Relaxed surfaces of TiB (Pnma)

Miller indices refer to the conventional cell with roughly a = 6.1 Å, b = 3.0 Å, c = 4.5 Å. A slab's termination, or an adsorbate's site, needn't be the most stable one. Unless it was free, the lattice is the bulk crystal's, which may come from another functional.

A (001) slab (12 B and 12 Ti atoms), relaxed in r2SCAN:
24
Lattice="3.0476 0 0 0 6.102 0 0 0 27.4657" pbc="T T F"
Ti 2.286 4.2 7.5
B 0.762 5.742 7.674
Ti 2.286 1.066 8.473
B 0.762 2.877 8.752
B 2.286 3.22 9.597
Ti 0.762 5.003 9.776
Ti 0.762 1.942 10.879
B 2.286 0.178 11.013
B 0.762 5.925 11.929
Ti 2.286 4.121 12.008
Ti 2.286 1.085 13.176
B 0.762 2.867 13.28
B 2.286 3.235 14.185
Ti 0.762 5.017 14.29
B 2.286 0.177 15.536
Ti 0.762 1.981 15.458
B 0.762 5.924 16.453
Ti 2.286 4.159 16.587
Ti 2.286 1.099 17.689
B 0.762 2.882 17.869
B 2.286 3.225 18.713
Ti 0.762 5.036 18.993
B 2.286 0.36 19.792
Ti 0.762 1.902 19.966

A (201) slab (20 B and 20 Ti atoms), relaxed in r2SCAN with the first 14 atoms held:
40
Lattice="3.0476 0 0 0 10.9689 0 0 0 26.7985" pbc="T T F"
Ti 0.762 0.254 11.196
Ti 2.286 4.319 11.309
B 0.762 2.561 11.657
Ti 0.762 6.704 11.843
B 0.762 9.185 12.421
B 2.286 10.143 12.62
Ti 2.286 1.656 13.198
B 2.286 5.799 13.383
Ti 0.762 4.041 13.732
Ti 2.286 8.106 13.844
B 0.762 6.348 14.193
Ti 0.762 10.491 14.378
B 0.762 2.004 14.956
B 2.286 2.962 15.155
B 0.762 1.779 7.576
B 2.286 2.479 7.761
Ti 2.286 4.999 8.18
B 2.286 9.082 8.532
Ti 2.286 0.423 8.553
Ti 0.762 7.427 8.61
B 0.762 9.667 9.073
Ti 0.762 2.985 9.37
B 0.762 5.404 9.869
B 2.286 6.345 10.07
Ti 2.286 8.804 10.725
B 2.286 2.005 10.863
Ti 2.286 5.457 15.742
B 2.286 9.607 15.925
Ti 0.762 7.844 16.277
Ti 2.286 0.937 16.425
B 0.762 10.146 16.734
Ti 0.762 3.342 16.861
B 0.762 5.809 17.515
B 2.286 6.761 17.697
Ti 2.286 9.224 18.226
B 2.286 2.444 18.537
Ti 0.762 0.702 18.776
Ti 2.286 4.728 18.969
B 0.762 2.997 19.079
Ti 0.762 7.184 19.385
